Relaxed point defects in PbZrO3 (R3m)

Each is one defect in a periodic cell, named by the atoms that it adds and removes. Nearby atoms may have rearranged, and its site needn't be the most stable one. Unless it was free, the lattice is the bulk crystal's, which may come from another functional.

One O vacancy (O35Pb12Zr12, charge +2), loosely relaxed in r2SCAN:
59
Lattice="-5.9003 6.8131 -4.8891 2.9501 8.5163 4.8891 5.9003 6.8131 -4.8891" pbc="T T T"
Pb 0.179 10.528 -7.194
O 2.938 10.342 -6.754
O 1.415 12.598 -6.815
O -0.059 15.425 -6.795
O -3.123 10.314 -6.743
O -1.493 12.633 -6.727
Zr 2.972 8.527 -5.843
Zr -2.999 8.497 -5.74
Zr 0.04 13.702 -5.749
Pb 2.92 11.942 -4.887
Pb -2.641 11.712 -4.765
O 3.234 16.844 -4.604
O 2.933 6.798 -4.431
O -4.456 9.361 -4.393
O 1.597 14.293 -4.44
O -2.999 6.932 -4.288
O 1.496 9.188 -4.311
O 4.327 9.308 -4.327
O -1.655 9.48 -4.319
O -0.09 11.93 -4.334
O -1.404 14.391 -4.287
O 1.627 19.446 -4.236
Zr 5.896 10.263 -3.375
Zr -2.869 5.131 -3.345
Zr 3.05 5.065 -3.281
Zr 0.025 10.132 -3.292
Zr 2.739 15.447 -3.169
Pb 3.092 8.619 -2.485
Pb -2.866 8.425 -2.374
Pb -0.194 13.424 -2.412
Pb 6.164 13.497 -2.285
O 1.422 5.995 -2.15
O 3.086 13.7 -1.992
O 4.415 16.108 -1.995
O 1.423 16.262 -2.039
O 4.393 10.915 -1.895
O 1.401 10.994 -1.907
O 7.193 11.212 -1.913
O -1.352 11.257 -1.94
O -3.053 13.687 -1.876
O -1.602 16.148 -1.875
O -1.708 6.142 -1.753
O -0.317 8.625 -1.766
Zr 0.127 6.752 -0.95
Zr 2.905 11.96 -0.949
Zr -2.974 11.852 -0.811
Pb 0.009 0.064 -0.039
Pb 5.683 10.28 -0.02
Pb -0.137 10.311 0.051
Pb 3.401 15.166 0.103
O 4.456 12.728 0.468
O -0.227 5.325 0.582
O 1.229 7.72 0.577
O 3.108 10.296 0.553
O -1.461 12.681 0.564
O 1.619 12.769 0.564
Zr 2.907 8.507 1.525
Pb 3.122 11.819 2.41
O 1.58 9.372 2.983

One O vacancy (O35Pb12Zr12, charge +1, atomic moments summing to 0.5 μB), loosely relaxed in r2SCAN:
59
Lattice="-5.9003 6.8131 -4.8891 2.9501 8.5163 4.8891 5.9003 6.8131 -4.8891" pbc="T T T"
Pb 0.208 10.487 -7.244
O 2.96 10.326 -6.755
O 1.393 12.573 -6.812
O -0.1 15.399 -6.783
O 1.385 17.87 -6.814
O -3.082 10.315 -6.739
O -1.548 12.686 -6.716
Zr 2.991 8.544 -5.804
Zr -2.943 8.492 -5.745
Zr 0.021 13.679 -5.729
Pb 2.943 12.005 -4.883
Pb 0.358 6.678 -4.779
Pb -2.673 11.733 -4.792
O 1.652 14.294 -4.5
O 3.186 16.935 -4.515
O 2.879 6.832 -4.387
O -4.469 9.296 -4.396
O -3.014 6.916 -4.3
O 1.491 9.225 -4.328
O 4.36 9.25 -4.308
O -1.664 9.486 -4.308
O -0.158 11.958 -4.308
O -1.35 14.473 -4.276
O 1.665 19.512 -4.243
Zr 5.927 10.276 -3.36
Zr -2.857 5.118 -3.335
Zr 3.043 5.087 -3.315
Zr 0.032 10.158 -3.28
Zr 2.776 15.406 -3.227
Pb 3.097 8.58 -2.471
Pb 5.646 13.764 -2.523
Pb -2.866 8.451 -2.377
Pb -0.318 13.45 -2.326
O 1.395 5.945 -2.143
O 1.486 16.168 -1.967
O 1.426 10.962 -1.91
O 4.43 10.961 -1.901
O -1.348 11.207 -1.879
O -2.756 13.696 -1.891
O 3.118 13.691 -1.916
O 4.427 16.098 -1.946
O -1.592 16.236 -1.882
O -1.726 6.139 -1.778
O -0.315 8.607 -1.824
Zr 0.11 6.758 -0.95
Zr -3.033 11.907 -0.86
Zr 2.881 11.913 -0.9
Pb 0.066 0.148 -0.013
Pb 5.688 10.25 -0.036
Pb -0.245 10.277 0.073
O -0.189 5.22 0.479
O 1.356 7.677 0.47
O 4.466 12.691 0.502
O 3.114 10.287 0.557
O -1.427 12.639 0.583
O 1.641 12.81 0.56
Zr 2.889 8.486 1.533
Pb 3.208 11.819 2.453
O 1.555 9.292 2.995

One Zr vacancy (O36Pb12Zr11, charge -4), loosely relaxed in r2SCAN:
59
Lattice="-5.9003 6.8131 -4.8891 2.9501 8.5163 4.8891 5.9003 6.8131 -4.8891" pbc="T T T"
Pb 0.141 10.861 -7.201
O 2.771 10.228 -6.894
O -1.574 12.595 -6.856
O 1.603 12.759 -6.876
O -0.055 15.412 -6.896
O 1.524 17.7 -6.854
Zr -2.89 8.557 -5.716
Zr 2.965 8.637 -5.686
Pb -0.121 16.467 -4.899
Pb -2.328 12.136 -4.778
Pb 2.375 12.383 -4.794
O 1.329 9.169 -4.463
O -4.518 9.151 -4.366
O -1.637 9.637 -4.447
O 3.222 17.104 -4.389
O 1.505 19.473 -4.354
O -2.902 6.907 -4.317
O 3.036 6.858 -4.303
O 4.29 9.391 -4.277
O 4.417 14.36 -4.282
O -1.51 14.463 -4.267
O 1.496 14.527 -4.254
O 0.042 11.941 -4.23
Zr 2.935 5.015 -3.357
Zr 5.885 10.314 -3.366
Zr -2.827 5.088 -3.345
Zr -0.009 10.069 -3.271
Zr 3.009 15.479 -3.246
Pb -0.053 13.66 -2.572
Pb 5.763 13.681 -2.473
Pb 0.174 3.397 -2.433
Pb 3.516 8.079 -2.281
Pb -3.571 8.247 -2.283
O 2.637 3.358 -2.043
O -1.433 5.836 -1.981
O 1.527 6.037 -1.98
O 1.48 10.899 -1.932
O 4.581 11.082 -1.862
O -1.313 11.234 -1.852
O -3.06 13.699 -1.902
O 2.953 13.652 -1.896
O -0.217 8.619 -1.808
O 4.539 15.905 -1.816
O -1.469 16.016 -1.84
O 1.625 16.204 -1.827
Zr 0.003 6.772 -0.914
Zr 2.944 11.85 -0.94
Zr -3.02 11.894 -0.88
Pb -0.133 10.269 -0.031
Pb 3.145 15.232 0.031
Pb -2.802 15.316 -0.018
O 1.467 12.56 0.468
O -1.611 12.947 0.54
O 4.195 12.933 0.531
O 0.08 5.255 0.561
O 1.301 7.792 0.574
O 3.179 10.319 0.615
Zr 2.829 8.555 1.632
O 1.618 9.477 3.073

One Zr vacancy (O36Pb12Zr11, charge -3, atomic moments summing to 0.9 μB), loosely relaxed in r2SCAN:
59
Lattice="-5.9003 6.8131 -4.8891 2.9501 8.5163 4.8891 5.9003 6.8131 -4.8891" pbc="T T T"
Pb 0.165 10.801 -7.239
O 2.76 10.24 -6.887
O -1.539 12.576 -6.871
O 1.628 12.789 -6.884
O -0.071 15.402 -6.871
O 1.53 17.654 -6.848
Zr -2.891 8.56 -5.721
Zr 2.957 8.641 -5.68
Pb -0.132 16.492 -4.863
Pb -2.29 12.116 -4.771
Pb 2.362 12.404 -4.782
O 1.319 9.147 -4.461
O -1.642 9.669 -4.461
O 3.23 17.121 -4.373
O 3.078 6.85 -4.307
O -2.852 6.929 -4.298
O -4.532 9.125 -4.343
O 4.388 14.328 -4.292
O -1.525 14.459 -4.281
O 1.479 14.545 -4.254
O 1.497 19.444 -4.345
O 4.282 9.381 -4.25
O 0.047 11.949 -4.218
Zr 2.923 4.982 -3.357
Zr 5.875 10.339 -3.371
Zr -2.812 5.096 -3.34
Zr -0.005 10.065 -3.269
Zr 3.006 15.48 -3.248
Pb -0.051 13.671 -2.552
Pb 5.762 13.694 -2.476
Pb 3.578 7.983 -2.291
Pb -3.615 8.244 -2.316
O 2.608 3.378 -2.026
O -1.375 5.8 -2.007
O 1.594 6.146 -1.985
O 1.48 10.878 -1.925
O 4.599 11.097 -1.858
O -1.317 11.254 -1.86
O 2.921 13.649 -1.901
O -3.11 13.7 -1.901
O -0.276 8.626 -1.812
O 4.547 15.895 -1.817
O -1.455 15.991 -1.837
O 1.622 16.229 -1.838
Zr 0.007 6.79 -0.919
Zr 2.945 11.849 -0.946
Zr -3.021 11.884 -0.892
Pb -0.12 10.284 -0.021
Pb 3.134 15.242 0.037
Pb -2.812 15.29 -0.028
O 0.114 5.255 0.542
O 1.459 12.531 0.474
O 4.182 12.948 0.531
O -1.612 12.967 0.533
O 1.265 7.83 0.582
O 3.193 10.316 0.614
Zr 2.819 8.552 1.628
Pb 3.064 11.883 2.445
O 1.634 9.526 3.064

One Zr vacancy (O36Pb12Zr11, charge -5, atomic moments summing to 0.5 μB), loosely relaxed in r2SCAN:
59
Lattice="-5.9003 6.8131 -4.8891 2.9501 8.5163 4.8891 5.9003 6.8131 -4.8891" pbc="T T T"
Pb 0.161 10.891 -7.132
O 1.586 17.784 -6.961
O 2.855 10.226 -6.913
O -1.555 12.596 -6.869
O 0.055 15.438 -6.908
O 1.642 12.753 -6.83
Zr -2.869 8.541 -5.722
Zr 2.982 8.623 -5.688
Pb -5.671 6.801 -4.863
Pb -0.147 16.361 -4.855
Pb -2.397 12.076 -4.791
Pb 2.369 12.38 -4.739
O 2.822 6.753 -4.483
O 1.328 9.19 -4.495
O 3.237 17.069 -4.468
O -3.034 6.892 -4.353
O -4.502 9.216 -4.404
O -1.64 9.539 -4.372
O 1.468 19.462 -4.369
O 4.308 9.368 -4.281
O 0.01 11.901 -4.261
O 4.37 14.319 -4.317
O -1.557 14.39 -4.245
O 1.474 14.475 -4.231
Zr 2.924 5.041 -3.359
Zr 5.901 10.34 -3.38
Zr -2.806 5.077 -3.335
Zr 0.017 10.061 -3.263
Zr 2.971 15.489 -3.26
Pb -0.14 13.528 -2.536
Pb 5.624 13.662 -2.443
Pb 0.235 3.28 -2.337
Pb -3.517 8.284 -2.301
O -1.381 5.903 -2.093
Pb 3.638 8.115 -2.134
O 2.671 3.385 -2.007
O 1.522 10.933 -1.991
O 1.58 6.08 -1.941
O 4.606 11.171 -1.91
O 3.082 13.673 -1.861
O 4.52 16.007 -1.929
O -1.507 16.118 -1.867
O 1.617 16.229 -1.863
O -0.187 8.654 -1.781
O -1.276 11.282 -1.834
O -2.994 13.735 -1.841
Zr 0.017 6.787 -0.914
Zr 2.952 11.839 -0.905
Zr -3.041 11.904 -0.859
Pb -0.134 10.317 0.015
Pb 3.278 15.229 0.06
O 1.371 12.611 0.325
O 0.056 5.242 0.492
O 1.277 7.782 0.58
O -1.648 12.941 0.598
O 4.159 12.864 0.621
O 3.025 10.344 0.665
Zr 2.791 8.527 1.642
O 1.605 9.457 3.081

One interstitial O atom (O37Pb12Zr12, charge -2), loosely relaxed in r2SCAN:
61
Lattice="-5.9003 6.8131 -4.8891 2.9501 8.5163 4.8891 5.9003 6.8131 -4.8891" pbc="T T T"
Pb 0.29 10.281 -7.142
O -2.872 10.22 -7.012
O 1.582 17.616 -6.958
O 1.46 12.64 -6.811
O 2.887 10.29 -6.742
Zr 2.987 8.484 -5.787
Zr -2.897 8.567 -5.804
Zr 0.018 13.605 -5.741
Zr 2.704 18.874 -5.571
Pb 3.099 11.811 -4.899
Pb -5.722 6.936 -4.846
O -3.167 6.783 -4.498
O -4.481 9.315 -4.544
O 4.342 14.51 -4.49
O 1.449 9.341 -4.435
O -0.128 11.957 -4.429
O 2.882 6.884 -4.331
O -1.628 9.352 -4.301
O 4.265 9.384 -4.315
O -1.52 14.316 -4.297
O 1.297 14.505 -4.346
O 2.787 17.182 -4.245
O 2.287 20.161 -3.85
Zr 3.17 5 -3.475
Zr -2.93 5.174 -3.356
Zr 0.024 10.239 -3.36
Zr 5.938 10.202 -3.364
Zr 2.853 15.357 -3.342
Pb 3.12 8.34 -2.411
Pb -0.274 13.812 -2.351
Pb 0.158 3.813 -2.348
Pb -2.838 8.951 -2.304
Pb 5.582 13.455 -2.318
O -0.062 8.558 -1.998
O -1.392 16.061 -2.047
O -1.487 5.794 -1.908
O 1.421 5.796 -1.874
O 5.66 8.565 -1.946
O 1.298 11.108 -1.885
O 4.519 11.179 -1.92
O 3.111 13.689 -1.917
O 4.374 16.137 -1.914
O 4.151 6.14 -1.819
O -1.568 10.904 -1.806
O -2.797 13.722 -1.813
O 1.556 16.028 -1.796
Zr -0.031 6.927 -0.862
Zr 2.863 11.914 -0.855
O 6.534 12.415 -0.342
Pb 2.921 5.408 0.018
Pb 5.717 10.225 0.005
Pb -0.173 10.462 -0.006
Pb 3.134 15.3 0.015
O 3.108 10.221 0.39
O -0.198 5.164 0.538
O 1.513 7.509 0.451
O -1.309 12.454 0.535
O 1.512 12.7 0.557
O 4.192 12.922 0.599
Zr 2.865 8.589 1.558
O 1.566 9.35 2.969

One interstitial O atom (O37Pb12Zr12, charge -1, atomic moments summing to 0.9 μB), loosely relaxed in r2SCAN:
61
Lattice="-5.9003 6.8131 -4.8891 2.9501 8.5163 4.8891 5.9003 6.8131 -4.8891" pbc="T T T"
Pb 0.304 10.181 -7.157
O -2.898 10.233 -6.978
O 1.406 12.634 -6.88
O 1.605 17.615 -6.948
O 2.867 10.284 -6.747
Zr 2.99 8.482 -5.773
Zr -2.898 8.58 -5.797
Zr 0.016 13.594 -5.759
Zr 2.79 18.813 -5.653
Pb 0.166 6.83 -4.88
Pb -5.693 6.945 -4.879
Pb 3.103 11.791 -4.894
O -3.14 6.783 -4.5
O -4.501 9.285 -4.521
O 1.427 9.348 -4.459
O -0.155 11.958 -4.442
O 1.316 14.494 -4.381
O 4.386 14.491 -4.442
O 2.84 6.918 -4.309
O -1.631 9.347 -4.294
O 4.246 9.429 -4.301
O -1.504 14.341 -4.301
O 2.813 17.169 -4.262
O 2.153 20.08 -3.93
Zr 3.046 5.051 -3.388
Zr -2.944 5.168 -3.358
Zr 0.029 10.251 -3.362
Zr 2.852 15.347 -3.356
Zr 5.939 10.211 -3.344
Pb 0.101 3.767 -2.352
Pb 3.108 8.385 -2.392
Pb 5.577 13.517 -2.384
Pb -0.257 13.837 -2.353
Pb -2.818 8.891 -2.321
O -0.074 8.554 -1.997
O -1.405 16.057 -2.02
O -1.502 5.786 -1.903
O 1.422 5.788 -1.879
O 5.643 8.589 -1.921
O 1.338 11.092 -1.898
O 4.587 11.223 -1.863
O 3.115 13.703 -1.915
O 4.368 16.167 -1.923
O 4.135 6.152 -1.832
O -1.538 10.901 -1.819
O -2.776 13.707 -1.837
O 1.546 16.047 -1.828
Zr -0.024 6.911 -0.875
Zr 2.887 11.93 -0.856
O 6.625 12.492 -0.26
Pb 5.715 10.178 0.023
Pb -0.119 10.456 -0.001
Pb 2.948 5.407 0.052
O 3.13 10.228 0.403
O 1.508 7.509 0.456
O -1.337 12.464 0.524
O -0.19 5.175 0.554
O 1.497 12.658 0.562
O 4.179 12.928 0.619
Zr 2.871 8.586 1.554
O 1.582 9.344 2.994

One interstitial Zr atom (O36Pb12Zr13, charge +4), loosely relaxed in r2SCAN:
61
Lattice="-5.9003 6.8131 -4.8891 2.9501 8.5163 4.8891 5.9003 6.8131 -4.8891" pbc="T T T"
O -1.338 12.463 -6.932
O -0.035 15.282 -6.901
O 1.618 17.669 -6.888
O 2.994 10.327 -6.789
O 1.67 12.828 -6.766
Zr 2.879 8.547 -5.765
Zr -0.037 13.5 -5.82
Zr -2.916 8.492 -5.58
Pb 0.716 16.517 -5.177
Pb -0.152 6.8 -4.861
Pb 5.743 7.149 -4.798
Pb 2.893 12.106 -4.843
O 3.308 6.878 -4.527
O 2.994 16.993 -4.51
O -2.704 6.825 -4.371
O -4.45 9.143 -4.358
O 4.433 9.392 -4.417
O -1.492 14.248 -4.397
O 1.473 14.47 -4.428
O 1.539 9.21 -4.302
O -1.578 9.461 -4.31
O 0.258 12.004 -4.317
O 4.435 14.206 -4.293
O 0.982 19.046 -4.097
Zr -3.11 5.07 -3.371
Zr 5.928 10.301 -3.371
Zr 2.949 5.437 -3.271
Zr 0.046 10.221 -3.332
Zr 3.046 15.319 -3.274
Pb -0.027 13.635 -2.527
Pb -2.79 8.403 -2.366
Pb 5.943 13.714 -2.435
Pb 2.69 18.692 -2.45
Pb 3.099 8.909 -2.303
O -1.249 16.314 -2.222
Pb -0.574 3.578 -2.127
O 4.453 11.114 -2.027
O 4.531 15.976 -1.972
O -1.424 5.844 -1.937
O -0.299 8.653 -1.866
O -1.243 11.34 -1.922
O 1.656 16.349 -1.9
O 2.683 3.511 -1.78
O 1.718 6.214 -1.848
O 1.526 10.795 -1.821
O 2.744 13.75 -1.837
Zr -2.841 11.978 -0.965
Zr 0.017 6.885 -0.901
Zr 2.911 11.972 -0.895
Pb 0.023 10.241 0.043
Pb 2.811 5.132 0.101
O 0.341 5.208 0.489
O 3.322 10.329 0.502
O 1.31 7.911 0.553
O 1.378 12.53 0.556
O -1.802 12.821 0.624
O 4.258 12.882 0.653
Zr 5.022 11.14 1.395
Zr 2.957 8.518 1.561
O 2.807 6.941 2.966
O 1.695 9.585 2.961

One interstitial Zr atom (O36Pb12Zr13, charge +5, atomic moments summing to 0.8 μB), loosely relaxed in r2SCAN:
61
Lattice="-5.9003 6.8131 -4.8891 2.9501 8.5163 4.8891 5.9003 6.8131 -4.8891" pbc="T T T"
O -1.329 12.451 -6.964
O 1.628 17.707 -6.902
O 2.986 10.333 -6.771
O 1.669 12.853 -6.753
O -0.027 15.339 -6.837
Zr 2.88 8.541 -5.752
Zr -0.058 13.492 -5.807
Zr -2.927 8.499 -5.572
Pb 0.857 16.555 -5.232
Pb 2.896 12.077 -4.852
Pb -0.165 6.812 -4.844
Pb 5.732 7.149 -4.802
O 3.303 6.838 -4.547
O 2.99 16.988 -4.527
O -2.703 6.824 -4.373
O 4.424 9.381 -4.4
O -1.512 14.23 -4.396
O 1.421 14.547 -4.419
O -4.458 9.143 -4.345
O 1.536 9.202 -4.298
O -1.571 9.464 -4.32
O 0.287 12.025 -4.319
O 4.419 14.214 -4.303
O 0.963 18.925 -4.12
Zr -3.114 5.074 -3.361
Zr 5.908 10.318 -3.388
Zr 2.929 5.415 -3.273
Zr 0.05 10.23 -3.336
Zr 3.062 15.307 -3.243
Pb -0.026 13.664 -2.508
Pb -2.752 8.373 -2.371
Pb 5.949 13.717 -2.43
Pb 2.7 18.668 -2.423
Pb 3.078 8.9 -2.28
O -1.245 16.295 -2.228
Pb -0.585 3.565 -2.14
O 4.477 11.128 -2.004
O 4.525 15.985 -1.969
O -1.424 5.848 -1.946
O 1.725 6.229 -1.873
O -0.293 8.656 -1.875
O -1.224 11.362 -1.936
O 1.651 16.372 -1.905
O 2.655 3.511 -1.79
O 1.536 10.786 -1.818
O 2.717 13.749 -1.849
Zr -2.799 12.011 -0.971
Zr 0.014 6.882 -0.905
Zr 2.911 11.976 -0.895
Pb 0.042 10.232 0.043
Pb 2.804 5.126 0.094
O 0.336 5.212 0.474
O 1.301 7.911 0.549
O 3.323 10.313 0.49
O 1.372 12.516 0.563
O -1.808 12.82 0.639
O 4.258 12.86 0.649
Zr 5.005 11.108 1.399
Zr 2.949 8.51 1.556
O 2.798 6.959 2.983
O 1.694 9.589 2.963

One interstitial Zr atom (O36Pb12Zr13, charge +3, atomic moments summing to 0.7 μB), loosely relaxed in r2SCAN:
61
Lattice="-5.9003 6.8131 -4.8891 2.9501 8.5163 4.8891 5.9003 6.8131 -4.8891" pbc="T T T"
O 1.545 18.011 -7.007
O -1.349 12.432 -6.908
O 2.968 10.337 -6.786
O 1.672 12.92 -6.766
Zr 2.885 8.555 -5.76
Zr -0.085 13.514 -5.816
Zr -2.92 8.496 -5.577
Pb 0.904 16.479 -5.292
Pb -0.141 6.818 -4.841
Pb 5.752 7.142 -4.752
Pb 2.852 12.146 -4.812
O 3.331 6.874 -4.499
O -2.721 6.79 -4.441
O 4.418 9.414 -4.448
O -1.5 14.231 -4.371
O 3.136 17.03 -4.441
O -4.435 9.178 -4.336
O 1.515 9.197 -4.311
O -1.566 9.439 -4.319
O 0.214 11.975 -4.349
O 4.428 14.191 -4.295
O 1.483 14.367 -4.308
O 1.072 19.04 -4.135
Zr -3.103 5.078 -3.355
Zr 5.905 10.306 -3.366
Zr 2.957 5.383 -3.286
Zr 0.043 10.224 -3.333
Zr 3.068 15.308 -3.241
Pb -0.018 13.643 -2.507
Pb 5.949 13.622 -2.415
Pb 2.716 18.679 -2.427
Pb -2.785 8.325 -2.319
Pb 3.123 8.899 -2.29
O -1.236 16.297 -2.235
Pb -0.535 3.576 -2.108
O 5.651 8.42 -2.101
O 4.41 11.128 -2.069
O -1.454 5.915 -1.97
O 1.701 6.175 -1.879
O -1.274 11.339 -1.901
O 4.542 15.94 -1.928
O 1.669 16.36 -1.902
O 2.721 3.473 -1.837
O -0.284 8.684 -1.817
O 1.498 10.858 -1.843
O -3.051 13.848 -1.835
O 2.765 13.764 -1.786
Zr 0.032 6.879 -0.908
Zr -2.864 12.039 -0.943
Zr 2.889 11.976 -0.872
Pb -0.048 10.257 0.029
Pb 2.778 5.082 0.105
O 0.266 5.159 0.39
O 3.325 10.29 0.47
O 1.321 7.814 0.589
O 1.391 12.54 0.579
O 4.311 12.833 0.616
O -1.805 12.882 0.647
Zr 5.062 11.046 1.322
Zr 2.939 8.516 1.578
O 1.708 9.631 2.955

One interstitial Pb atom (O36Pb13Zr12, charge +4), loosely relaxed in r2SCAN:
61
Lattice="-5.9003 6.8131 -4.8891 2.9501 8.5163 4.8891 5.9003 6.8131 -4.8891" pbc="T T T"
O -1.43 12.646 -6.825
O 1.622 12.906 -6.762
O 1.469 17.984 -6.813
O 2.665 10.354 -6.702
O 0.142 15.411 -6.742
Zr -0.02 13.559 -5.775
Zr -2.917 8.491 -5.704
Zr 3.001 8.61 -5.596
Pb 2.797 11.988 -4.836
Pb -5.707 6.658 -4.748
Pb 0.395 6.662 -4.694
Pb 0.061 16.567 -4.577
O 2.857 6.761 -4.499
O -1.564 9.477 -4.489
O -3.139 6.882 -4.357
O 4.391 9.378 -4.385
O 1.473 14.517 -4.431
O 4.507 14.534 -4.39
O 1.383 19.479 -4.388
O 1.481 9.179 -4.282
O 0.278 12.002 -4.318
O -1.232 14.528 -4.269
O 3.082 17.14 -4.333
O -4.298 9.425 -4.215
Zr -0.071 10.165 -3.389
Zr -2.906 5.086 -3.298
Zr 5.853 10.179 -3.306
Zr 2.849 15.344 -3.249
Zr 2.989 5.179 -3.082
Pb 5.932 14.739 -2.792
Pb 0.15 13.446 -2.378
Pb 3.157 18.613 -2.361
Pb -3.222 8.324 -2.288
Pb 2.555 8.545 -2.181
O 1.523 6.227 -2.077
O 1.362 16.254 -2.13
O -1.551 5.946 -1.967
O 0.056 8.632 -1.887
O 1.503 10.916 -1.944
O 4.554 11.118 -1.861
O -1.269 11.206 -1.917
O 2.88 13.693 -1.901
O 4.395 16.155 -1.935
O 2.585 3.549 -1.798
O -2.926 13.775 -1.805
Pb 5.907 12.639 -1.135
Zr -0.062 6.722 -0.916
Zr -2.825 11.908 -0.824
Zr 2.839 11.897 -0.818
Pb 0.003 10.265 -0.114
Pb 2.638 4.815 0.323
O 0.204 5.11 0.404
O 1.367 12.623 0.434
O 1.482 7.76 0.471
O 4.36 12.855 0.477
O 3.131 10.291 0.571
O -1.697 12.905 0.648
Zr 3.091 8.495 1.614
Pb 3.143 11.673 2.583
O 1.401 9.439 2.802
O 4.199 9.518 3.085

One interstitial Pb atom (O36Pb13Zr12, charge +2), loosely relaxed in r2SCAN:
61
Lattice="-5.9003 6.8131 -4.8891 2.9501 8.5163 4.8891 5.9003 6.8131 -4.8891" pbc="T T T"
Pb 0.389 10.218 -7.248
O 1.55 17.792 -6.853
O 1.478 12.663 -6.838
O -1.599 12.929 -6.778
O 2.885 10.313 -6.711
O -2.931 10.368 -6.697
O -0.141 15.469 -6.695
Zr -2.81 8.49 -5.788
Zr 0.115 13.669 -5.754
Zr 2.905 8.468 -5.588
Pb 3.089 11.976 -4.923
Pb 0.19 6.576 -4.72
Pb -2.527 11.953 -4.707
O 2.806 6.818 -4.353
O -3.157 7.001 -4.385
O 1.518 9.339 -4.387
O -4.422 9.409 -4.418
O -0.162 11.939 -4.437
O 3.115 17.055 -4.413
O 1.551 19.512 -4.364
O 4.431 9.219 -4.28
O -1.59 9.403 -4.305
O 1.541 14.247 -4.323
O -1.322 14.346 -4.294
O 4.611 14.57 -4.32
Zr -2.952 5.336 -3.369
Zr 3.046 5.079 -3.329
Zr 0.111 10.204 -3.328
Zr 2.915 15.341 -3.283
Zr 5.907 10.282 -3.222
Pb -2.92 8.863 -2.439
Pb 5.881 13.873 -2.394
Pb 0.082 13.451 -2.347
Pb 3.225 8.356 -2.217
O 1.442 11.305 -2.098
O 1.456 5.915 -1.988
O 4.413 16.252 -1.956
O -1.57 6.005 -1.906
O -0.036 8.644 -1.894
O -1.448 11.016 -1.925
O 4.629 11.232 -1.92
O -2.737 13.733 -1.868
O 3.271 13.778 -1.888
O 1.525 16.054 -1.94
O -1.58 16.343 -1.926
Pb 0.691 3.782 -1.481
Zr 3.007 11.978 -0.993
Zr 0.056 6.883 -0.874
Zr -2.984 12.017 -0.845
Pb -0.506 10.046 -0.05
Pb 0.129 0.226 -0.021
Pb 5.684 10.386 0.116
O 3.217 10.059 0.166
O 1.54 13.11 0.265
O -0.118 5.104 0.381
O 1.513 7.552 0.541
O -1.437 12.664 0.595
O 4.417 12.688 0.565
Zr 3.078 8.396 1.544
Pb 1.637 11.153 1.67
O 1.468 9.181 3.007

One interstitial Pb atom (O36Pb13Zr12, charge +3, atomic moments summing to 0.9 μB), loosely relaxed in r2SCAN:
61
Lattice="-5.9003 6.8131 -4.8891 2.9501 8.5163 4.8891 5.9003 6.8131 -4.8891" pbc="T T T"
Pb 0.145 10.342 -7.333
O 2.83 10.148 -6.952
O -2.934 10.295 -6.809
O -1.44 12.664 -6.786
O 1.607 12.674 -6.749
O 1.449 17.681 -6.698
Zr -2.826 8.462 -5.803
Zr 0.167 13.673 -5.776
Zr 2.878 8.489 -5.621
Pb 3.25 11.98 -4.854
Pb -2.399 12.019 -4.673
O -1.544 14.37 -4.595
O 1.359 9.148 -4.474
O 4.352 9.515 -4.467
O -2.885 6.975 -4.355
O -4.427 9.349 -4.414
O 4.434 14.328 -4.364
O 3.208 6.919 -4.275
O -1.625 9.505 -4.327
O -0.075 12.028 -4.339
O 1.387 14.519 -4.326
O 3.225 17.134 -4.326
O 1.455 19.344 -4.343
Zr 3.019 5.137 -3.357
Zr 0.096 10.195 -3.37
Zr -2.982 5.276 -3.341
Zr 2.985 15.376 -3.349
Zr 5.867 10.217 -3.187
Pb -2.866 8.829 -2.435
Pb 5.99 13.872 -2.417
Pb 0.313 13.477 -2.34
Pb 3.272 8.293 -2.18
O 5.714 8.44 -2.115
O 1.353 11.165 -2
O -3.043 13.702 -1.966
O -1.456 5.797 -1.87
O 1.58 6.037 -1.946
O -0.176 8.673 -1.905
O -1.481 11.047 -1.941
O 4.504 11.014 -1.875
O 2.76 13.681 -1.941
O -1.503 16.167 -1.948
O 1.691 16.229 -1.878
O 4.494 15.841 -1.843
Pb 0.877 3.976 -1.238
Zr 0.016 6.965 -0.877
Zr 2.983 11.928 -0.937
Zr -2.962 12.004 -0.887
Pb -0.224 10.281 -0.106
Pb 0.092 0.163 -0.038
Pb 3.013 15.233 -0.013
Pb 5.886 10.551 0.176
O 2.899 10.21 0.397
O 1.399 12.751 0.393
O 4.441 12.766 0.433
O 0.023 5.161 0.508
O -1.624 12.927 0.527
O 1.347 7.714 0.552
Zr 3.063 8.419 1.516
Pb 1.962 11.358 2.058
O 1.497 9.302 2.947
